Relaxed structures: Pbcn FeAl3Si2(110) on Cmc21 Si2N2O(010)

1 cell of FeAl3Si2(110) on 2 of Si2N2O(010), with [1-10] along [100]; the film is strained by +4.4% and +3.4% in the plane and −2.0% along its normal. The learned potential PET-MAD placed the film on the substrate, for up to three pairs of terminations. DFT then relaxed up to 6 Å on each side of the interface, with the rest of the substrate held and the rest of the film rigid, and the same atoms of each slab alone.

The interface (36 Al, 12 Fe, 56 N, 28 O and 80 Si atoms), relaxed in r2SCAN+rVV10:
212
Lattice="0 8.8743 0 -9.6977 0 0 0 0 44.8" pbc="T T F"
N -6.551 2.575 7.184
N -1.703 2.575 7.184
O -9.278 4.437 7.169
O -4.429 4.437 7.169
N -6.549 6.303 7.18
N -1.7 6.303 7.18
Si -5.048 2.983 7.54
Si -0.199 2.983 7.54
Si -5.047 5.891 7.54
Si -0.198 5.891 7.54
O -7.172 0.001 8.077
O -2.323 0.001 8.077
Si -7.257 1.605 8.348
Si -2.408 1.605 8.348
Si -7.256 7.27 8.346
Si -2.407 7.27 8.346
N -8.926 2.058 8.564
N -4.077 2.058 8.564
N -8.926 6.817 8.562
N -4.077 6.817 8.562
N -6.528 1.896 9.931
N -1.68 1.896 9.931
N -6.528 6.978 9.932
N -1.679 6.978 9.932
Si -4.851 1.571 10.06
Si -0.002 1.571 10.06
Si -4.85 7.303 10.057
Si -0.001 7.303 10.057
O -9.392 0 10.301
O -4.543 0 10.301
O -7.032 4.436 10.802
O -2.184 4.436 10.802
Si -7.271 2.857 11.145
Si -2.422 2.857 11.145
Si -7.271 6.016 11.146
Si -2.422 6.016 11.146
N -8.947 2.496 11.302
N -4.098 2.496 11.302
N -8.947 6.38 11.302
N -4.098 6.38 11.302
N -6.524 2.507 12.663
N -1.675 2.507 12.663
N -6.524 6.367 12.663
N -1.675 6.367 12.663
Si -4.85 2.869 12.81
Si -0.001 2.869 12.81
Si -4.85 6.005 12.81
Si -0.001 6.005 12.81
O -9.443 4.437 13.151
O -4.594 4.437 13.151
O -7.019 0 13.554
O -2.17 0 13.554
Si -7.274 1.568 13.895
Si -2.425 1.568 13.895
Si -7.274 7.306 13.895
Si -2.425 7.306 13.895
N -8.948 1.93 14.042
N -4.1 1.93 14.042
N -8.948 6.944 14.042
N -4.1 6.944 14.042
N -6.524 1.93 15.407
N -1.675 1.93 15.407
N -6.524 6.944 15.407
N -1.675 6.944 15.407
Si -4.85 1.568 15.555
Si -0.001 1.568 15.555
Si -4.85 7.306 15.555
Si -0.001 7.306 15.555
O -9.443 0 15.895
O -4.594 0 15.895
O -7.019 4.437 16.299
O -2.17 4.437 16.299
Si -7.274 2.869 16.639
Si -2.425 2.869 16.639
Si -7.274 6.005 16.639
Si -2.425 6.005 16.639
N -8.948 2.507 16.787
N -4.1 2.507 16.787
N -8.948 6.367 16.787
N -4.1 6.367 16.787
N -6.524 2.507 18.152
N -1.675 2.507 18.152
N -6.524 6.367 18.152
N -1.675 6.367 18.152
Si -4.85 2.869 18.299
Si -0.001 2.869 18.299
Si -4.85 6.005 18.299
Si -0.001 6.005 18.299
O -9.443 4.437 18.64
O -4.594 4.437 18.64
O -7.019 0 19.044
O -2.17 0 19.044
Si -7.274 1.568 19.384
Si -2.425 1.568 19.384
Si -7.274 7.306 19.384
Si -2.425 7.306 19.384
N -8.948 1.93 19.532
N -4.1 1.93 19.532
N -8.948 6.944 19.532
N -4.1 6.944 19.532
N -6.525 1.921 20.905
N -1.68 1.923 20.91
N -1.681 6.948 20.907
N -6.524 6.955 20.903
Si -4.849 1.57 21.04
Si 0 1.567 21.041
Si -4.848 7.304 21.039
Si -0.002 7.306 21.039
O -4.585 0 21.432
O -9.434 8.873 21.393
O -6.976 4.439 21.779
O -2.125 4.432 21.856
Si -7.279 2.878 22.134
Si -7.279 6 22.133
N -4.097 2.542 22.245
N -8.963 2.561 22.23
Si -2.404 2.858 22.17
Si -2.405 6.006 22.163
N -8.963 6.309 22.222
N -4.097 6.325 22.239
N -6.525 2.543 23.657
N -1.662 2.483 23.703
Si -4.863 2.899 23.737
Si -4.868 5.969 23.73
N -6.527 6.343 23.657
N -1.662 6.383 23.691
Si -9.661 2.829 23.783
Si -9.66 6.05 23.775
O -9.389 4.441 24.175
O -4.518 4.436 24.172
O -2.595 8.861 24.647
O -6.464 0.014 24.694
N -8.913 1.8 24.902
N -4.184 1.86 24.927
N -4.185 7.001 24.921
N -8.918 7.1 24.878
Al -4.587 8.869 24.925
Si -7.191 1.714 25.079
Si -2.379 1.678 25.093
Si -7.193 7.21 25.068
Si -2.378 7.166 25.085
Al -9.316 2.037 26.709
Al -8.005 4.471 26.723
Al -9.32 6.864 26.682
Al -4.54 2.251 26.81
Al -4.559 6.609 26.787
Si -1.038 4.428 26.984
Fe -2.003 2.142 27.324
Fe -6.882 2.301 27.29
Fe -6.899 6.701 27.295
Fe -1.992 6.65 27.308
Si -3.118 8.831 27.296
Si -7.044 0.067 27.516
Si -5.851 4.471 27.848
Al -3.261 4.428 28.065
Al -0.843 8.865 28.135
Si -5.948 1.504 29.285
Si -1.104 2.993 29.337
Al -7.927 3.195 29.279
Al -0.883 5.718 29.33
Si -7.714 5.92 29.299
Si -2.925 7.333 29.343
Al -5.723 7.559 29.256
Al -3.069 1.335 29.395
Al -5.772 4.48 30.464
Al -7.786 0.043 30.565
Si -2.824 4.406 30.676
Si -0.995 8.854 30.651
Al -9.226 2.22 31.424
Fe -6.804 2.289 31.404
Al -4.391 2.271 31.441
Al -9.209 6.695 31.418
Fe -6.792 6.724 31.409
Al -4.374 6.656 31.424
Fe -1.943 2.185 31.482
Fe -1.939 6.623 31.48
Si -5.845 0.058 32.132
Si -7.74 4.508 32.14
Al -3.034 0 32.333
Al -0.841 4.428 32.336
Si -7.675 1.488 33.49
Al -5.725 3.278 33.509
Si -5.896 5.927 33.493
Si -1.047 7.419 33.549
Al -7.852 7.71 33.51
Al -0.868 1.2 33.558
Si -2.827 2.985 33.553
Al -3.005 5.641 33.557
Al -5.65 0.029 34.675
Al -7.922 4.469 34.679
Si -0.96 4.424 34.897
Si -2.911 8.859 34.892
Fe -6.8 2.271 35.524
Fe -6.776 6.706 35.527
Fe -1.949 2.194 35.591
Fe -1.928 6.632 35.591
Al -4.392 2.193 35.685
Al -9.237 2.273 35.715
Al -9.18 6.633 35.696
Al -4.335 6.713 35.711
Si -7.685 0.077 36.215
Si -5.887 4.511 36.22
Al -2.968 4.401 36.424
Al -0.915 8.833 36.435
Al -2.903 1.276 37.731
Si -5.949 1.367 37.7
Al -7.668 3.222 37.686
Al -0.98 5.71 37.733
Si -7.612 5.803 37.701
Al -5.897 7.659 37.687
Si -1.049 3.053 37.77
Si -2.835 7.492 37.768

The strained slab of Pbcn FeAl3Si2(110) alone (36 Al, 12 Fe and 24 Si atoms), relaxed in r2SCAN+rVV10:
72
Lattice="0 8.8743 0 -9.6977 0 0 0 0 25.6" pbc="T T F"
Al -5.811 0.04 7.112
Al -7.941 4.476 7.11
Si -2.93 0.071 7.335
Si -1.128 4.508 7.335
Al -9.343 2.269 7.627
Al -4.494 2.284 7.633
Al -9.261 6.72 7.633
Al -4.412 6.705 7.625
Fe -6.914 2.289 7.867
Fe -6.84 6.726 7.866
Fe -2.062 2.222 7.974
Fe -1.995 6.659 7.973
Si -7.89 0.085 8.419
Si -5.865 4.522 8.421
Al -0.843 0.016 8.659
Al -3.215 4.453 8.662
Si -6.072 1.469 9.834
Al -7.926 3.29 9.848
Si -7.681 5.907 9.834
Al -5.827 7.726 9.847
Al -3.077 1.194 9.928
Si -1.251 3.03 9.947
Al -0.98 5.632 9.928
Si -2.808 7.467 9.946
Al -7.966 0.049 11.076
Al -5.792 4.487 11.081
Si -2.961 4.433 11.295
Si -1.094 8.87 11.292
Fe -6.88 2.296 11.94
Fe -6.875 6.734 11.94
Al -9.304 2.242 11.997
Fe -2.031 2.185 12.039
Al -4.458 2.26 11.999
Fe -2.026 6.624 12.037
Al -9.298 6.697 11.998
Al -4.448 6.681 11.998
Si -5.932 0.058 12.689
Si -7.828 4.508 12.696
Al -3.122 0.001 12.889
Al -0.929 4.428 12.893
Si -7.763 1.488 14.047
Si -5.984 5.928 14.05
Al -0.956 1.201 14.115
Si -2.914 2.986 14.11
Al -5.812 3.278 14.065
Al -3.092 5.642 14.114
Si -1.135 7.419 14.106
Al -7.939 7.711 14.067
Al -5.738 0.03 15.232
Al -8.01 4.469 15.235
Si -2.999 8.859 15.449
Si -1.048 4.424 15.454
Fe -2.037 2.194 16.148
Fe -6.888 2.272 16.081
Fe -2.016 6.632 16.148
Fe -6.864 6.706 16.084
Al -4.48 2.193 16.242
Al -9.325 2.274 16.272
Al -9.268 6.633 16.253
Al -4.422 6.713 16.267
Si -7.773 0.077 16.771
Si -5.975 4.511 16.777
Al -3.056 4.401 16.981
Al -1.003 8.834 16.992
Al -7.755 3.223 18.243
Al -5.984 7.659 18.243
Al -2.991 1.276 18.288
Si -6.037 1.367 18.256
Si -1.137 3.053 18.327
Al -1.068 5.71 18.289
Si -7.7 5.804 18.258
Si -2.923 7.492 18.325

The interface (36 Al, 12 Fe, 56 N, 28 O and 80 Si atoms), relaxed in r2SCAN+rVV10:
212
Lattice="0 8.8743 0 -9.6977 0 0 0 0 44.8" pbc="T T F"
O -6.757 0.002 6.807
O -1.908 0.002 6.807
N -8.96 1.727 7.35
N -4.111 1.727 7.35
N -8.959 7.149 7.351
N -4.11 7.149 7.351
Si -7.415 1.341 7.481
Si -2.566 1.341 7.481
Si -7.413 7.535 7.477
Si -2.564 7.535 7.477
N -6.498 1.956 8.724
N -1.649 1.956 8.724
N -6.497 6.92 8.723
N -1.649 6.92 8.723
Si -9.667 1.547 8.858
Si -4.818 1.547 8.858
Si -9.666 7.331 8.859
Si -4.817 7.331 8.859
O -9.58 0.002 9.419
O -4.731 0.002 9.419
O -6.981 4.438 9.611
O -2.132 4.438 9.611
Si -7.281 2.892 9.965
Si -2.432 2.892 9.965
Si -7.281 5.984 9.965
Si -2.433 5.984 9.965
N -8.947 2.534 10.092
N -4.098 2.534 10.092
N -8.948 6.344 10.093
N -4.099 6.344 10.093
N -6.524 2.513 11.462
N -1.675 2.513 11.462
N -6.523 6.363 11.461
N -1.674 6.363 11.461
Si -4.849 2.872 11.606
Si 0 2.872 11.606
Si -4.849 6.002 11.607
Si 0 6.002 11.607
O -9.451 4.437 11.963
O -4.603 4.437 11.963
O -7.019 0 12.348
O -2.17 0 12.348
Si -7.274 1.568 12.688
Si -2.425 1.568 12.688
Si -7.274 7.306 12.688
Si -2.425 7.306 12.688
N -8.948 1.93 12.835
N -4.1 1.93 12.835
N -8.948 6.944 12.835
N -4.1 6.944 12.835
N -6.524 1.93 14.2
N -1.675 1.93 14.2
N -6.524 6.944 14.2
N -1.675 6.944 14.2
Si -4.85 1.568 14.348
Si -0.001 1.568 14.348
Si -4.85 7.306 14.348
Si -0.001 7.306 14.348
O -9.443 0 14.688
O -4.594 0 14.688
O -7.019 4.437 15.092
O -2.17 4.437 15.092
Si -7.274 2.869 15.433
Si -2.425 2.869 15.433
Si -7.274 6.005 15.433
Si -2.425 6.005 15.433
N -8.948 2.507 15.58
N -4.1 2.507 15.58
N -8.948 6.367 15.58
N -4.1 6.367 15.58
N -6.524 2.507 16.945
N -1.675 2.507 16.945
N -6.524 6.367 16.945
N -1.675 6.367 16.945
Si -4.85 2.869 17.093
Si -0.001 2.869 17.093
Si -4.85 6.005 17.093
Si -0.001 6.005 17.093
O -9.443 4.437 17.433
O -4.594 4.437 17.433
O -7.019 0 17.837
O -2.17 0 17.837
Si -7.274 1.568 18.177
Si -2.425 1.568 18.177
Si -7.274 7.306 18.177
Si -2.425 7.306 18.177
N -8.948 1.93 18.325
N -4.1 1.93 18.325
N -8.948 6.944 18.325
N -4.1 6.944 18.325
N -6.524 1.93 19.69
N -1.675 1.93 19.69
N -6.524 6.944 19.69
N -1.675 6.944 19.69
Si -4.85 1.568 19.837
Si -0.001 1.568 19.837
Si -4.85 7.306 19.837
Si -0.001 7.306 19.837
O -9.442 0 20.179
O -4.598 0 20.176
O -7.027 4.438 20.587
O -2.174 4.437 20.578
Si -7.276 2.867 20.918
Si -2.422 2.87 20.925
Si -7.276 6.008 20.92
Si -2.424 6.005 20.925
N -8.948 2.497 21.077
N -4.094 2.498 21.076
N -8.95 6.373 21.076
N -4.095 6.379 21.079
N -6.518 2.48 22.414
N -1.673 2.518 22.445
N -6.52 6.396 22.418
N -1.676 6.353 22.446
Si -4.855 2.873 22.578
Si -0.006 2.871 22.582
Si -4.857 6.009 22.583
Si -0.009 5.992 22.578
O -9.447 4.432 22.912
O -4.632 4.44 22.906
O -2.373 0.001 23.093
O -7.098 0 23.395
Si -2.434 1.53 23.636
Si -2.438 7.345 23.635
Si -7.282 1.598 23.677
Si -7.286 7.278 23.681
N -8.949 6.858 23.847
N -8.949 1.998 23.851
N -4.065 2.03 23.858
N -4.073 6.857 23.864
N -6.526 2.105 25.123
N -6.532 6.794 25.136
N -1.655 7.211 25.148
N -1.65 1.657 25.152
Si -9.659 1.631 25.384
Si -4.857 1.745 25.358
Si -9.668 7.2 25.377
Si -4.865 7.168 25.363
O -4.921 0.02 25.451
O -9.034 8.85 25.521
Al -2.147 2.052 26.876
Al -6.994 2.456 26.851
Al -3.418 4.457 26.931
Al -6.981 6.448 26.873
Al -2.16 6.851 26.875
Si -0.519 4.422 27.148
Al -5.687 0.033 27.167
Si -8.387 8.847 27.164
Fe -9.323 2.226 27.637
Fe -4.457 2.307 27.588
Fe -9.344 6.557 27.628
Fe -4.46 6.648 27.595
Si -3.468 0.027 28.25
Si -5.501 4.467 28.16
Al -8.116 4.413 28.425
Al -0.839 8.861 28.431
Al -8.246 1.256 29.613
Si -5.328 1.532 29.577
Al -3.354 3.218 29.56
Al -0.792 5.666 29.608
Si -3.565 5.896 29.598
Al -5.553 7.533 29.563
Si -0.478 2.965 29.657
Si -8.543 7.357 29.657
Al -3.475 0.019 30.805
Al -5.511 4.462 30.751
Si -8.52 4.388 30.993
Si -0.512 8.826 31.002
Al -6.918 2.248 31.709
Al -2.066 2.189 31.722
Fe -4.495 2.264 31.715
Al -6.938 6.623 31.726
Fe -4.514 6.695 31.722
Al -2.087 6.678 31.707
Fe -9.352 2.15 31.796
Fe -9.356 6.585 31.798
Si -3.56 4.459 32.448
Si -5.456 0.034 32.456
Al -0.75 4.401 32.649
Al -8.255 8.829 32.652
Si -3.611 1.454 33.809
Al -5.567 3.237 33.826
Si -5.391 5.888 33.806
Al -3.44 7.678 33.825
Al -0.72 1.168 33.873
Si -8.461 2.945 33.865
Al -8.281 5.601 33.874
Si -0.542 7.386 33.869
Al -3.366 4.43 34.991
Al -5.638 8.869 34.995
Si -0.627 4.385 35.208
Si -8.373 8.824 35.213
Fe -4.492 2.232 35.843
Fe -4.516 6.672 35.84
Fe -9.342 2.158 35.907
Fe -9.362 6.594 35.907
Al -6.896 2.159 36.012
Al -2.05 2.239 36.027
Al -2.107 6.593 36.001
Al -6.953 6.674 36.031
Si -3.603 0.037 36.536
Si -5.401 4.477 36.531
Al -0.684 8.801 36.74
Al -8.329 4.36 36.751
Al -8.394 1.236 38.048
Si -5.328 1.329 38.017
Al -3.612 3.185 38.003
Al -0.619 5.676 38.047
Si -3.664 5.767 38.016
Al -5.383 7.623 38.002
Si -0.551 3.018 38.084
Si -8.462 7.453 38.086

The interface (36 Al, 12 Fe, 56 N, 28 O and 80 Si atoms), relaxed in r2SCAN+rVV10:
212
Lattice="0 8.8743 0 -9.6977 0 0 0 0 44.8" pbc="T T F"
N -6.551 2.575 7.148
N -1.703 2.575 7.148
O -9.278 4.437 7.133
O -4.429 4.437 7.133
N -6.549 6.303 7.144
N -1.7 6.303 7.144
Si -5.048 2.983 7.504
Si -0.199 2.983 7.504
Si -5.047 5.891 7.504
Si -0.198 5.891 7.504
O -7.172 0.001 8.041
O -2.323 0.001 8.041
Si -7.257 1.605 8.312
Si -2.408 1.605 8.312
Si -7.256 7.27 8.31
Si -2.407 7.27 8.31
N -8.926 2.058 8.528
N -4.077 2.058 8.528
N -8.926 6.817 8.526
N -4.077 6.817 8.526
N -6.528 1.896 9.895
N -1.68 1.896 9.895
N -6.528 6.978 9.896
N -1.679 6.978 9.896
Si -4.851 1.571 10.024
Si -0.002 1.571 10.024
Si -4.85 7.303 10.021
Si -0.001 7.303 10.021
O -9.392 0 10.265
O -4.543 0 10.265
O -7.032 4.436 10.766
O -2.184 4.436 10.766
Si -7.271 2.857 11.109
Si -2.422 2.857 11.109
Si -7.271 6.016 11.109
Si -2.422 6.016 11.109
N -8.947 2.496 11.266
N -4.098 2.496 11.266
N -8.947 6.38 11.266
N -4.098 6.38 11.266
N -6.524 2.507 12.627
N -1.675 2.507 12.627
N -6.524 6.367 12.627
N -1.675 6.367 12.627
Si -4.85 2.869 12.774
Si -0.001 2.869 12.774
Si -4.85 6.005 12.774
Si -0.001 6.005 12.774
O -9.443 4.437 13.114
O -4.594 4.437 13.114
O -7.019 0 13.518
O -2.17 0 13.518
Si -7.274 1.568 13.859
Si -2.425 1.568 13.859
Si -7.274 7.306 13.859
Si -2.425 7.306 13.859
N -8.948 1.93 14.006
N -4.1 1.93 14.006
N -8.948 6.944 14.006
N -4.1 6.944 14.006
N -6.524 1.93 15.371
N -1.675 1.93 15.371
N -6.524 6.944 15.371
N -1.675 6.944 15.371
Si -4.85 1.568 15.519
Si -0.001 1.568 15.519
Si -4.85 7.306 15.519
Si -0.001 7.306 15.519
O -9.443 0 15.859
O -4.594 0 15.859
O -7.019 4.437 16.263
O -2.17 4.437 16.263
Si -7.274 2.869 16.603
Si -2.425 2.869 16.603
Si -7.274 6.005 16.603
Si -2.425 6.005 16.603
N -8.948 2.507 16.751
N -4.1 2.507 16.751
N -8.948 6.367 16.751
N -4.1 6.367 16.751
N -6.524 2.507 18.116
N -1.675 2.507 18.116
N -6.524 6.367 18.116
N -1.675 6.367 18.116
Si -4.85 2.869 18.263
Si -0.001 2.869 18.263
Si -4.85 6.005 18.263
Si -0.001 6.005 18.263
O -9.443 4.437 18.604
O -4.594 4.437 18.604
O -7.019 0 19.008
O -2.17 0 19.008
Si -7.274 1.568 19.348
Si -2.425 1.568 19.348
Si -7.274 7.306 19.348
Si -2.425 7.306 19.348
N -8.948 1.93 19.495
N -4.1 1.93 19.495
N -8.948 6.944 19.495
N -4.1 6.944 19.495
N -6.511 1.974 20.835
N -6.532 6.9 20.843
N -1.661 1.936 20.858
N -1.683 6.946 20.866
Si -9.688 1.575 21.025
Si -4.845 1.566 21.009
Si -4.862 7.297 21
Si -0.01 7.31 21.01
O -4.644 8.867 21.331
O -9.429 0.003 21.353
O -2.177 4.436 21.793
O -7.017 4.435 21.949
Si -7.269 2.83 22.116
Si -2.385 2.858 22.116
Si -7.317 6.032 22.108
Si -2.421 6.011 22.116
N -8.99 6.351 22.241
N -4.101 6.38 22.239
N -8.945 2.515 22.275
N -4.05 2.451 22.265
N -6.456 2.212 23.517
N -6.537 6.616 23.544
N -1.619 2.472 23.624
N -1.692 6.394 23.64
Si -4.861 2.83 23.732
Si -4.933 6.009 23.699
Si -9.664 2.889 23.824
Si -0.013 6.086 23.808
O -4.982 4.417 23.928
O -2.75 8.85 24.064
O -9.443 4.49 24.166
Si -2.489 1.46 24.747
Si -2.64 7.353 24.744
N -8.979 7.16 24.937
Si -7.133 1.722 25.006
Si -7.263 7.262 24.955
N -8.854 1.967 25.051
N -4.004 2.261 25.105
N -4.14 6.603 25.057
O -6.827 0.026 25.431
Si -4.03 3.015 26.731
Al -4.254 5.692 26.676
Al -9.375 7.78 26.671
Si -9.136 1.53 26.777
Al -6.623 3.333 26.773
Si -6.852 5.93 26.808
Al -1.853 1.13 27.003
Si -2.113 7.531 26.999
Al -7.065 0.092 27.543
Al -8.845 4.547 27.841
Si -2.307 4.398 27.958
Si -3.908 8.815 28.146
Fe -7.922 2.345 28.723
Fe -7.961 6.782 28.727
Al -5.506 2.094 28.791
Fe -3.106 2.166 28.829
Al -0.672 2.454 28.824
Fe -3.107 6.564 28.849
Al -5.514 6.763 28.77
Al -0.667 6.592 28.854
Si -8.827 0.093 29.502
Si -6.949 4.509 29.533
Al -4.222 4.413 29.697
Al -1.903 0.02 29.753
Si -7.079 1.526 30.84
Si -8.795 5.931 30.849
Al -6.883 7.708 30.849
Al -4.128 1.177 30.924
Si -2.23 2.984 30.929
Al -8.978 3.309 30.874
Al -2.085 5.622 30.93
Si -4 7.422 30.916
Al -9.04 0.039 32.09
Al -6.847 4.495 32.08
Si -4.045 4.413 32.286
Si -2.154 8.859 32.283
Fe -7.952 2.302 32.936
Fe -7.955 6.738 32.937
Al -5.527 2.238 32.969
Fe -3.099 2.177 33.006
Al -0.678 2.235 32.971
Fe -3.095 6.613 33.008
Al -5.527 6.683 32.977
Al -0.678 6.677 32.978
Si -8.869 4.484 33.647
Si -7.024 0.05 33.651
Al -2.006 4.43 33.87
Al -4.189 8.868 33.87
Si -8.837 1.484 35.008
Al -6.878 3.241 35.008
Si -7.067 5.919 35.005
Al -9.022 7.681 35.009
Al -2.021 1.217 35.065
Si -3.976 2.965 35.066
Al -4.179 5.649 35.061
Si -2.226 7.404 35.069
Al -6.759 0.043 36.203
Al -9.143 4.477 36.202
Si -2.099 4.402 36.435
Si -4.1 8.842 36.434
Fe -3.085 2.184 37.029
Fe -7.94 2.27 36.955
Fe -3.111 6.624 37.026
Fe -7.952 6.705 36.955
Al -5.503 2.159 37.252
Al -0.666 2.29 37.264
Al -0.7 6.596 37.25
Al -5.537 6.73 37.26
Si -8.892 0.002 37.416
Si -7.01 4.443 37.417
Al -2.019 0.005 37.707
Al -4.189 4.443 37.693

The strained slab of Pbcn FeAl3Si2(110) alone (36 Al, 12 Fe and 24 Si atoms), relaxed in r2SCAN+rVV10:
72
Lattice="0 8.8743 0 -9.6977 0 0 0 0 25.6" pbc="T T F"
Si -8.875 1.489 7.178
Al -7.033 3.249 7.222
Si -7.047 5.927 7.177
Al -8.891 7.686 7.222
Al -2.18 1.284 7.258
Si -3.913 3.093 7.263
Al -4.035 5.721 7.257
Si -2.301 7.53 7.263
Al -6.918 0.106 8.643
Al -9.003 4.542 8.645
Si -2.219 4.427 8.791
Si -4 8.864 8.789
Al -0.667 2.198 9.29
Al -5.511 2.352 9.282
Al -5.553 6.636 9.284
Al -0.709 6.788 9.285
Fe -7.955 2.314 9.406
Fe -7.963 6.751 9.405
Fe -3.103 2.217 9.477
Fe -3.117 6.655 9.478
Si -6.985 4.512 10.149
Si -8.931 0.073 10.152
Al -2 0.028 10.359
Al -4.22 4.467 10.359
Al -4.185 1.245 11.514
Si -7.067 1.533 11.46
Si -2.205 2.992 11.529
Al -9.036 3.268 11.468
Al -2.033 5.684 11.517
Si -8.857 5.972 11.46
Si -4.015 7.428 11.532
Al -6.879 7.701 11.466
Al -9.049 0.054 12.711
Al -6.856 4.509 12.701
Si -2.163 -0.001 12.905
Si -4.054 4.428 12.907
Fe -3.108 2.191 13.627
Al -0.687 2.249 13.592
Fe -7.961 2.316 13.557
Al -5.536 2.252 13.59
Fe -3.104 6.627 13.63
Al -5.536 6.697 13.598
Al -0.687 6.692 13.599
Fe -7.964 6.752 13.559
Si -7.033 0.064 14.272
Si -8.878 4.499 14.268
Al -4.198 0.008 14.492
Al -2.015 4.445 14.492
Si -8.846 1.498 15.629
Al -6.887 3.255 15.629
Si -7.076 5.933 15.627
Al -9.031 7.696 15.631
Al -2.03 1.232 15.686
Si -3.985 2.979 15.688
Al -4.188 5.663 15.683
Si -2.235 7.419 15.69
Al -6.768 0.057 16.824
Al -9.152 4.492 16.823
Si -2.108 4.417 17.057
Si -4.109 8.857 17.055
Fe -3.094 2.199 17.65
Fe -7.949 2.284 17.577
Fe -3.12 6.639 17.647
Fe -7.961 6.72 17.576
Al -5.512 2.173 17.874
Al -0.675 2.305 17.886
Al -0.709 6.611 17.871
Al -5.546 6.744 17.882
Si -8.901 0.016 18.038
Si -7.019 4.458 18.038
Al -2.028 0.019 18.328
Al -4.199 4.457 18.314
